Relaxed structures from a DFT study of these cases:
- N on Si's site near the interface of pseudomorphic Si0.75Ge0.25 on Si(001)
- N on Si's site with added H near the interface of pseudomorphic Si0.75Ge0.25 on Si(001)

They can include metastable forms and reference structures, such as a clean host or a free molecule. Learned potentials proposed many of the starting structures, and made any amorphous part.

A periodic cell (Ge30HNSi209), relaxed in r2SCAN:
241
Lattice="12.174 0 0 0 12.174 0 0 0 32.9198" pbc="T T T"
Si 7.922 0.603 0.688
Si 11.573 1.856 0.691
Si 3.046 3.036 0.709
Si 6.689 4.29 0.689
Ge 10.352 5.478 0.715
Si 1.838 6.688 0.707
Si 5.479 7.932 0.704
Ge 9.13 9.139 0.714
Ge 0.636 10.314 0.69
Si 4.277 11.569 0.713
Ge 0.015 0.027 2.09
Si 3.662 1.218 2.082
Ge 7.312 2.446 2.085
Si 10.972 3.633 2.107
Si 2.41 4.852 2.062
Si 6.109 6.112 2.056
Si 9.753 7.311 2.121
Si 1.232 8.482 2.108
Si 4.86 9.741 2.088
Si 8.475 10.981 2.09
Ge 4.251 5.498 3.441
Si 7.912 6.711 3.442
Si 1.863 0.612 3.471
Si 5.47 1.799 3.465
Si 9.163 3.031 3.481
Si 0.604 4.276 3.463
Si 11.581 7.896 3.479
Si 3.041 9.136 3.469
Si 6.671 10.354 3.466
Ge 10.307 11.57 3.501
Si 6.083 0.003 4.846
Si 3.607 7.317 4.846
Si 7.29 8.515 4.798
Si 10.968 9.71 4.835
Si 2.461 10.973 4.83
Si 9.715 1.244 4.9
Ge 1.204 2.434 4.875
Ge 4.865 3.626 4.882
Ge 8.527 4.877 4.86
Si -0.001 6.076 4.862
Si 7.881 0.639 6.233
Si 1.816 6.68 6.232
Ge 5.472 7.88 6.214
Ge 9.128 9.08 6.212
Ge 0.613 10.367 6.229
Si 4.255 11.612 6.208
Si 11.527 1.826 6.279
Si 3.024 3.047 6.291
Si 6.7 4.25 6.272
Si 10.375 5.464 6.26
Si 3.645 1.221 7.629
Si 7.291 2.436 7.634
Si 2.416 4.873 7.633
Si 6.066 6.047 7.638
Si 9.709 7.247 7.629
Si 1.196 8.496 7.59
Ge 4.869 9.78 7.608
Ge 8.526 10.973 7.625
Si 12.162 0.026 7.651
Si 10.944 3.649 7.652
Si 1.82 0.626 9.001
Si 5.462 1.848 8.995
Si 9.11 3.03 9.015
Si 0.6 4.261 9.015
Si 4.244 5.436 9.004
Si 7.889 6.646 8.988
Ge 11.542 7.912 9.011
Ge 2.991 9.139 9.007
Si 6.695 10.348 9.012
Si 10.363 11.573 9.033
Ge 6.097 0.016 10.39
Si 9.716 1.208 10.383
Si 1.235 2.446 10.377
Si 4.841 3.631 10.403
Si 8.46 4.843 10.375
Si 0.006 6.071 10.396
Ge 3.637 7.263 10.417
Ge 7.293 8.498 10.393
Si 10.934 9.757 10.42
Si 2.358 10.979 10.383
Ge 10.301 5.505 11.748
Si 7.932 0.619 11.797
Ge 11.574 1.789 11.766
Si 3.02 3.037 11.791
Si 6.654 4.256 11.774
Si 1.788 6.667 11.805
Si 5.47 7.869 11.807
Si 9.119 9.154 11.79
Si 0.587 10.334 11.78
Ge 4.197 11.568 11.775
Si 7.298 2.445 13.132
Si 1.209 8.515 13.14
Si 3.579 1.21 13.182
Ge 10.934 3.655 13.19
Si 2.421 4.859 13.168
Si 6.046 6.063 13.183
Si 9.675 7.331 13.155
Ge 4.849 9.705 13.199
Si 8.509 10.963 13.168
Si 12.162 12.12 13.182
Ge 5.454 1.822 14.533
Si 9.066 3.067 14.541
Si 0.622 4.258 14.541
Si 7.872 6.694 14.528
Ge 11.53 7.936 14.532
Si 10.334 11.54 14.54
Si 1.793 0.531 14.566
Si 4.209 5.489 14.573
Si 2.985 9.096 14.572
Si 6.705 10.348 14.556
Ge 9.698 1.218 15.913
Ge 1.209 2.409 15.923
Si 4.85 3.674 15.926
Si 8.486 4.884 15.904
Si 7.284 8.511 15.903
Si 6.066 12.144 15.928
Ge 12.137 6.056 15.957
Si 3.574 7.312 15.973
Si 10.894 9.747 15.956
Si 2.38 10.883 15.973
Si 7.871 0.575 17.311
Si 11.536 1.84 17.315
Si 3.057 3.048 17.299
Si 6.679 4.264 17.274
Si 10.254 5.509 17.315
Si 5.455 7.907 17.264
Si 9.099 9.045 17.302
Si 4.232 11.55 17.28
Si 1.751 6.717 17.399
Si 0.527 10.293 17.374
Si 3.657 1.218 18.645
Si 7.3 2.432 18.639
Si 10.925 3.684 18.635
Si 6.082 6.091 18.632
Si 4.885 9.739 18.629
Si 8.521 10.905 18.627
Si 12.17 0.016 18.652
Si 2.442 4.87 18.66
Si 9.863 7.338 18.729
Si 1.096 8.496 18.864
Si 7.951 6.689 19.926
Si 1.817 0.666 20.008
Si 5.484 1.827 20.006
Si 9.143 2.999 20.004
Si 0.564 4.39 19.976
Si 4.268 5.495 20.008
Si 3.071 9.168 20.008
Si 6.709 10.329 20.01
Si 10.387 11.443 19.976
N 0.152 8.176 20.571
H 0.955 8.442 21.166
Si 9.775 1.14 21.347
Si 8.53 4.872 21.323
Si 0.025 6.335 21.27
Si 7.336 8.48 21.333
Si 11.125 9.571 21.278
Si 1.201 2.531 21.351
Si 4.885 3.666 21.36
Si 3.685 7.33 21.375
Si 2.46 11.008 21.375
Si 6.111 12.171 21.357
Si 10.373 5.576 22.624
Si 9.217 9.067 22.633
Si 7.943 0.596 22.711
Si 11.576 1.845 22.7
Si 3.054 3.063 22.713
Si 6.724 4.266 22.711
Si 1.861 6.704 22.742
Si 5.522 7.917 22.723
Si 0.638 10.387 22.744
Si 4.293 11.583 22.729
Si 10.99 3.718 24.006
Si 8.597 10.926 24.016
Si 0.018 0.04 24.087
Si 3.674 1.237 24.076
Si 7.336 2.437 24.064
Si 2.458 4.872 24.092
Si 6.112 6.086 24.08
Si 9.759 7.307 24.085
Si 1.258 8.546 24.098
Si 4.904 9.745 24.076
Si 1.856 0.624 25.442
Si 5.508 1.838 25.43
Si 9.167 3.083 25.398
Si 0.619 4.275 25.428
Si 4.288 5.489 25.443
Si 7.933 6.699 25.442
Si 11.592 7.926 25.438
Si 6.755 10.34 25.404
Si 10.371 11.574 25.43
Si 3.084 9.146 25.452
Si 9.764 1.246 26.773
Si 1.232 2.45 26.796
Si 4.893 3.657 26.798
Si 8.542 4.873 26.798
Si 0.018 6.097 26.801
Si 3.677 7.312 26.805
Si 7.331 8.528 26.797
Si 10.98 9.752 26.799
Si 2.462 10.971 26.803
Si 6.126 12.173 26.772
Si 7.936 0.628 28.142
Si 11.583 1.836 28.157
Si 3.063 3.054 28.156
Si 6.714 4.266 28.162
Si 10.364 5.483 28.161
Si 1.847 6.704 28.161
Si 5.504 7.919 28.159
Si 9.153 9.142 28.161
Si 0.634 10.357 28.16
Si 4.297 11.574 28.151
Si 0.02 0.009 29.519
Si 3.674 1.226 29.517
Si 7.315 2.438 29.523
Si 10.971 3.658 29.529
Si 2.453 4.878 29.522
Si 6.099 6.091 29.522
Si 9.75 7.309 29.519
Si 1.237 8.53 29.523
Si 4.891 9.744 29.515
Si 8.54 10.975 29.515
Si 1.846 0.614 30.882
Si 5.489 1.834 30.894
Si 9.139 3.045 30.887
Si 0.63 4.268 30.886
Si 4.272 5.486 30.892
Si 7.919 6.703 30.881
Si 11.578 7.914 30.874
Si 3.069 9.132 30.883
Si 6.71 10.361 30.878
Si 10.366 11.58 30.879
Si 1.232 2.439 32.249
Si 8.506 4.87 32.236
Si 0.028 6.1 32.243
Si 7.287 8.524 32.237
Si 10.962 9.74 32.218
Si 2.482 10.965 32.236
Si 6.096 0.003 32.255
Si 9.752 1.222 32.257
Si 4.868 3.658 32.26
Si 3.66 7.309 32.263

A periodic cell (Ge30HNSi209, charge +2), relaxed in r2SCAN:
241
Lattice="12.174 0 0 0 12.174 0 0 0 32.9198" pbc="T T T"
Si 7.9 0.592 0.684
Si 11.547 1.847 0.688
Si 3.024 3.024 0.709
Si 6.666 4.278 0.686
Ge 10.33 5.467 0.71
Si 1.818 6.677 0.706
Si 5.457 7.917 0.7
Ge 9.109 9.128 0.709
Ge 0.616 10.304 0.688
Si 4.256 11.557 0.711
Ge 0.007 0.02 2.086
Si 3.653 1.207 2.08
Ge 7.303 2.435 2.083
Si 10.962 3.626 2.105
Si 2.401 4.844 2.062
Si 6.101 6.101 2.055
Si 9.747 7.303 2.118
Si 1.227 8.475 2.107
Si 4.852 9.731 2.085
Si 8.468 10.971 2.086
Ge 4.244 5.495 3.438
Si 7.907 6.708 3.435
Si 1.855 0.607 3.468
Si 5.461 1.795 3.461
Si 9.155 3.026 3.475
Si 0.597 4.272 3.459
Si 11.578 7.893 3.474
Si 3.037 9.134 3.465
Si 6.665 10.351 3.46
Ge 10.3 11.567 3.495
Si 6.09 0.001 4.843
Si 3.617 7.318 4.846
Si 7.301 8.515 4.794
Si 10.98 9.71 4.83
Si 2.469 10.971 4.829
Si 9.723 1.241 4.897
Ge 1.212 2.432 4.872
Ge 4.87 3.624 4.88
Ge 8.534 4.875 4.856
Si 0.008 6.076 4.859
Si 7.887 0.644 6.227
Si 1.827 6.686 6.227
Ge 5.485 7.891 6.208
Ge 9.14 9.086 6.203
Ge 0.622 10.37 6.229
Si 4.262 11.619 6.206
Si 11.537 1.827 6.273
Si 3.031 3.052 6.286
Si 6.708 4.257 6.263
Si 10.385 5.467 6.251
Si 3.665 1.228 7.629
Si 7.311 2.443 7.629
Si 10.966 3.652 7.643
Si 2.439 4.88 7.631
Si 6.092 6.057 7.632
Si 9.738 7.254 7.621
Si 1.224 8.502 7.591
Ge 4.898 9.793 7.609
Ge 8.553 10.98 7.618
Si 0.012 0.031 7.651
Si 1.844 0.635 9.003
Si 5.482 1.867 8.99
Si 9.136 3.037 9.001
Si 0.621 4.272 9.004
Si 4.272 5.456 8.993
Si 7.919 6.66 8.976
Ge 11.567 7.924 9.008
Ge 3.021 9.153 9.008
Si 6.725 10.372 9.012
Si 10.383 11.585 9.031
Ge 6.143 0.046 10.394
Si 9.744 1.221 10.381
Si 1.263 2.46 10.371
Si 4.883 3.658 10.396
Si 8.509 4.854 10.358
Si 0.045 6.082 10.39
Ge 3.683 7.279 10.417
Ge 7.342 8.515 10.38
Si 10.974 9.771 10.416
Si 2.405 10.992 10.39
Ge 10.34 5.521 11.739
Si 7.969 0.653 11.817
Ge 11.6 1.808 11.759
Si 3.057 3.072 11.764
Si 6.715 4.269 11.758
Si 1.829 6.683 11.795
Si 5.527 7.883 11.8
Si 9.157 9.174 11.788
Si 0.625 10.354 11.778
Ge 4.251 11.587 11.782
Si 9.728 7.349 13.147
Si 1.264 8.534 13.126
Si 3.641 1.258 13.15
Si 7.355 2.49 13.162
Ge 10.973 3.673 13.189
Si 2.467 4.878 13.162
Si 6.141 6.076 13.162
Ge 4.938 9.719 13.198
Si 8.552 10.982 13.167
Si 0.028 12.144 13.175
Si 1.848 0.606 14.511
Ge 5.498 1.849 14.534
Si 0.661 4.274 14.535
Si 4.305 5.479 14.513
Si 7.946 6.716 14.547
Ge 11.579 7.96 14.518
Si 3.05 9.121 14.54
Si 10.368 11.567 14.534
Si 9.129 3.121 14.586
Si 6.784 10.353 14.6
Ge 9.735 1.236 15.919
Ge 1.245 2.43 15.928
Si 4.896 3.697 15.932
Ge 0.042 6.094 15.944
Si 3.734 7.314 15.867
Si 10.975 9.778 15.936
Si 2.489 10.97 15.872
Si 6.112 12.17 15.925
Si 8.565 4.953 15.98
Si 7.404 8.511 15.966
Si 0.644 10.41 17.235
Si 7.896 0.611 17.308
Si 11.571 1.829 17.32
Si 3.087 3.077 17.308
Si 6.723 4.287 17.292
Si 1.926 6.707 17.261
Si 5.525 7.93 17.271
Si 4.275 11.582 17.273
Si 10.395 5.538 17.406
Si 9.232 9.116 17.389
Si 1.497 8.635 18.441
Si 3.663 1.232 18.644
Si 6.106 6.105 18.645
Si 4.926 9.766 18.617
Si 7.301 2.443 18.652
Si 10.949 3.644 18.668
Si 2.453 4.901 18.663
Si 8.527 10.961 18.652
Si 0.016 12.172 18.659
Si 9.84 7.339 18.906
H 11.998 8.058 19.689
Si 1.818 0.669 20.005
Si 5.478 1.831 20.014
Si 9.134 2.99 20.022
Si 0.557 4.391 19.992
Si 4.275 5.503 20.02
Si 3.102 9.187 19.995
Si 6.715 10.345 20.019
Si 10.382 11.437 19.993
Si 7.903 6.677 20.066
N 11.178 7.785 20.294
Si 11.963 6.261 21.301
Si 10.891 9.476 21.302
Si 9.747 1.125 21.364
Si 1.174 2.517 21.356
Si 4.844 3.654 21.369
Si 8.477 4.812 21.388
Si 3.613 7.328 21.353
Si 7.245 8.502 21.394
Si 2.408 10.986 21.351
Si 6.069 12.167 21.368
Si 1.717 6.761 22.645
Si 0.561 10.252 22.64
Si 7.898 0.585 22.725
Si 11.546 1.815 22.707
Si 3.008 3.059 22.717
Si 6.653 4.239 22.748
Si 10.276 5.48 22.737
Si 5.419 7.908 22.747
Si 9.078 9.073 22.743
Si 4.232 11.567 22.726
Si 2.353 4.901 24.023
Si 12.133 12.12 24.018
Si 3.618 1.221 24.074
Si 7.28 2.411 24.089
Si 10.934 3.64 24.071
Si 6.045 6.078 24.091
Si 9.686 7.279 24.127
Si 1.191 8.523 24.096
Si 4.837 9.744 24.095
Si 8.509 10.939 24.082
Si 1.786 0.571 25.404
Si 5.445 1.812 25.441
Si 9.103 3.04 25.438
Si 0.576 4.258 25.431
Si 4.192 5.484 25.413
Si 6.676 10.331 25.442
Si 10.332 11.552 25.434
Si 7.86 6.677 25.473
Si 11.535 7.902 25.451
Si 3.018 9.129 25.453
Si 9.722 1.21 26.795
Si 1.184 2.411 26.772
Si 4.821 3.649 26.778
Si 8.486 4.849 26.815
Si 12.144 6.074 26.808
Si 3.62 7.296 26.803
Si 7.274 8.514 26.818
Si 10.933 9.731 26.808
Si 2.406 10.953 26.804
Si 6.062 12.162 26.8
Si 3.01 3.023 28.145
Si 7.889 0.6 28.155
Si 11.544 1.82 28.158
Si 6.648 4.245 28.157
Si 10.317 5.464 28.167
Si 1.799 6.685 28.165
Si 5.447 7.899 28.165
Si 9.107 9.124 28.169
Si 0.587 10.339 28.166
Si 4.237 11.554 28.163
Si 3.632 1.21 29.522
Si 7.271 2.421 29.52
Si 10.936 3.641 29.531
Si 2.412 4.852 29.515
Si 6.055 6.071 29.524
Si 9.713 7.292 29.524
Si 1.2 8.513 29.527
Si 4.848 9.725 29.521
Si 8.502 10.954 29.526
Si 12.158 12.168 29.522
Si 1.809 0.6 30.887
Si 5.453 1.815 30.895
Si 9.1 3.03 30.881
Si 0.595 4.252 30.886
Si 4.232 5.463 30.889
Si 7.882 6.685 30.879
Si 11.545 7.898 30.876
Si 3.033 9.115 30.887
Si 6.672 10.341 30.881
Si 10.332 11.566 30.881
Si 8.481 4.856 32.235
Si 0.006 6.087 32.244
Si 7.262 8.506 32.238
Si 10.941 9.728 32.218
Si 2.459 10.952 32.237
Si 9.726 1.211 32.254
Si 1.207 2.426 32.251
Si 4.843 3.642 32.26
Si 3.635 7.291 32.261
Si 6.071 12.161 32.254

A periodic cell (Ge30HNSi209, charge +1, net moment 1 μB), relaxed in r2SCAN:
241
Lattice="12.174 0 0 0 12.174 0 0 0 32.9198" pbc="T T T"
Si 7.899 0.597 0.684
Si 11.547 1.853 0.689
Si 3.024 3.03 0.71
Si 6.666 4.284 0.687
Ge 10.33 5.472 0.711
Si 1.814 6.682 0.707
Si 5.452 7.921 0.702
Ge 9.105 9.133 0.71
Ge 0.612 10.309 0.69
Si 4.253 11.562 0.713
Ge 0.003 0.03 2.088
Si 3.651 1.217 2.082
Ge 7.302 2.446 2.084
Si 10.962 3.636 2.107
Si 2.4 4.853 2.064
Si 6.098 6.11 2.056
Si 9.743 7.312 2.118
Si 1.222 8.483 2.107
Si 4.847 9.739 2.087
Si 8.463 10.981 2.087
Ge 4.247 5.497 3.442
Si 7.909 6.711 3.439
Si 1.859 0.61 3.469
Si 5.466 1.798 3.463
Si 9.161 3.03 3.478
Si 0.602 4.275 3.463
Si 11.578 7.895 3.477
Si 3.036 9.136 3.468
Si 6.666 10.354 3.461
Ge 10.302 11.569 3.497
Si 6.09 0.008 4.846
Si 3.616 7.325 4.848
Si 7.299 8.524 4.795
Si 10.977 9.716 4.833
Si 2.468 10.978 4.832
Si 9.725 1.248 4.899
Ge 1.215 2.439 4.875
Ge 4.873 3.632 4.883
Ge 8.537 4.884 4.857
Si 0.01 6.083 4.861
Si 7.895 0.644 6.229
Si 1.833 6.686 6.233
Ge 5.491 7.892 6.211
Ge 9.145 9.085 6.207
Ge 0.627 10.369 6.231
Si 4.268 11.618 6.21
Si 11.546 1.825 6.276
Si 3.04 3.051 6.291
Si 6.717 4.257 6.267
Si 10.392 5.467 6.254
Si 3.671 1.232 7.634
Si 7.318 2.449 7.63
Si 10.974 3.656 7.645
Si 2.445 4.884 7.636
Si 6.098 6.065 7.631
Si 9.74 7.257 7.623
Si 1.226 8.507 7.596
Ge 4.899 9.796 7.614
Ge 8.555 10.986 7.623
Si 0.016 0.032 7.657
Si 1.855 0.63 9.008
Si 5.497 1.863 8.993
Si 9.149 3.033 9.004
Si 0.631 4.268 9.01
Si 4.286 5.456 8.995
Si 7.929 6.655 8.98
Ge 11.576 7.919 9.012
Ge 3.03 9.148 9.015
Si 6.736 10.367 9.015
Si 10.394 11.58 9.037
Ge 6.152 0.047 10.397
Si 9.753 1.222 10.387
Si 1.271 2.459 10.376
Si 4.897 3.665 10.392
Si 8.521 4.854 10.36
Si 0.052 6.083 10.396
Ge 3.69 7.278 10.427
Ge 7.348 8.514 10.384
Si 10.978 9.768 10.424
Si 2.414 10.991 10.399
Ge 10.352 5.516 11.749
Si 7.984 0.648 11.824
Ge 11.611 1.803 11.768
Si 3.073 3.075 11.759
Si 6.732 4.264 11.758
Si 1.838 6.678 11.805
Si 5.544 7.877 11.804
Si 9.169 9.165 11.796
Si 0.637 10.348 11.783
Ge 4.272 11.581 11.784
Si 3.656 1.269 13.139
Si 1.274 8.533 13.139
Si 7.367 2.491 13.169
Ge 10.983 3.674 13.2
Si 2.472 4.874 13.17
Si 6.158 6.068 13.164
Si 9.738 7.346 13.161
Ge 4.955 9.715 13.207
Si 8.565 10.978 13.176
Si 0.036 12.14 13.182
Si 1.874 0.612 14.495
Ge 5.511 1.844 14.537
Si 4.326 5.47 14.504
Ge 11.593 7.954 14.533
Si 3.076 9.117 14.538
Si 10.383 11.554 14.549
Si 9.14 3.124 14.602
Si 0.667 4.273 14.554
Si 7.959 6.71 14.56
Si 6.809 10.341 14.611
Si 2.508 10.99 15.846
Ge 9.743 1.232 15.924
Ge 1.249 2.421 15.933
Si 4.898 3.692 15.937
Si 3.758 7.299 15.856
Si 6.124 12.165 15.927
Si 8.581 4.96 16.005
Ge 0.051 6.095 15.971
Si 7.435 8.505 15.992
Si 10.992 9.772 15.962
Si 1.978 6.707 17.23
Si 0.701 10.424 17.199
Si 7.91 0.601 17.314
Si 11.576 1.817 17.332
Si 3.086 3.076 17.316
Si 6.726 4.283 17.298
Si 5.543 7.924 17.269
Si 4.292 11.579 17.268
Si 9.268 9.084 17.433
Si 10.399 5.565 17.452
Si 1.466 8.618 18.451
Si 3.659 1.224 18.644
Si 4.939 9.762 18.62
Si 7.3 2.435 18.655
Si 10.945 3.64 18.671
Si 2.426 4.905 18.662
Si 6.081 6.094 18.652
Si 8.541 10.95 18.657
Si 0.016 12.144 18.654
Si 9.87 7.343 19.029
H 0.305 8.216 19.261
Si 1.808 0.669 20.004
Si 5.473 1.825 20.016
Si 9.134 2.972 20.028
Si 0.526 4.432 20.006
Si 4.249 5.497 20.019
Si 3.125 9.192 19.973
Si 6.726 10.337 20.017
Si 10.401 11.377 20.006
Si 7.876 6.658 20.061
N 10.944 7.701 20.47
Si 1.151 2.532 21.345
Si 11.861 6.335 21.274
Si 3.585 7.332 21.346
Si 10.86 9.349 21.273
Si 2.392 10.972 21.34
Si 9.747 1.091 21.355
Si 4.827 3.651 21.367
Si 8.467 4.801 21.393
Si 7.233 8.489 21.398
Si 6.061 12.157 21.365
Si 1.666 6.763 22.61
Si 0.528 10.218 22.605
Si 7.892 0.577 22.724
Si 11.536 1.804 22.704
Si 2.989 3.057 22.712
Si 6.64 4.232 22.746
Si 5.397 7.904 22.74
Si 4.216 11.561 22.718
Si 10.268 5.451 22.752
Si 9.058 9.083 22.756
Si 2.325 4.912 24
Si 12.119 12.094 23.994
Si 3.6 1.218 24.066
Si 7.266 2.405 24.085
Si 10.913 3.619 24.08
Si 6.029 6.077 24.087
Si 9.665 7.27 24.12
Si 1.178 8.519 24.086
Si 4.819 9.741 24.091
Si 8.483 10.936 24.093
Si 1.767 0.562 25.391
Si 5.43 1.809 25.435
Si 9.087 3.028 25.445
Si 0.564 4.254 25.423
Si 4.17 5.484 25.399
Si 11.519 7.899 25.44
Si 3 9.127 25.448
Si 6.652 10.334 25.448
Si 10.321 11.55 25.427
Si 7.846 6.675 25.472
Si 9.709 1.203 26.797
Si 1.174 2.408 26.762
Si 4.806 3.653 26.767
Si 8.472 4.848 26.813
Si 12.131 6.074 26.799
Si 3.607 7.297 26.797
Si 7.258 8.514 26.817
Si 10.921 9.73 26.801
Si 2.393 10.953 26.799
Si 6.043 12.165 26.804
Si 3.001 3.023 28.139
Si 7.878 0.598 28.156
Si 11.537 1.823 28.154
Si 6.635 4.248 28.152
Si 10.308 5.466 28.163
Si 1.788 6.687 28.159
Si 5.434 7.9 28.164
Si 9.096 9.127 28.165
Si 0.575 10.342 28.162
Si 4.221 11.557 28.165
Si 12.15 0 29.519
Si 3.621 1.217 29.523
Si 7.261 2.426 29.517
Si 10.928 3.646 29.527
Si 2.404 4.856 29.509
Si 6.045 6.075 29.522
Si 9.704 7.297 29.52
Si 1.19 8.518 29.523
Si 4.836 9.73 29.52
Si 8.49 10.956 29.527
Si 1.802 0.606 30.887
Si 5.447 1.82 30.894
Si 9.095 3.036 30.879
Si 0.59 4.258 30.884
Si 4.225 5.467 30.888
Si 7.876 6.69 30.877
Si 11.538 7.904 30.875
Si 3.023 9.119 30.887
Si 6.663 10.344 30.883
Si 10.326 11.572 30.879
Si 8.477 4.864 32.233
Si 0 6.095 32.241
Si 7.254 8.513 32.238
Si 10.933 9.737 32.218
Si 2.451 10.96 32.238
Si 9.72 1.22 32.253
Si 1.201 2.437 32.252
Si 4.838 3.65 32.26
Si 3.628 7.298 32.26
Si 6.065 12.168 32.256
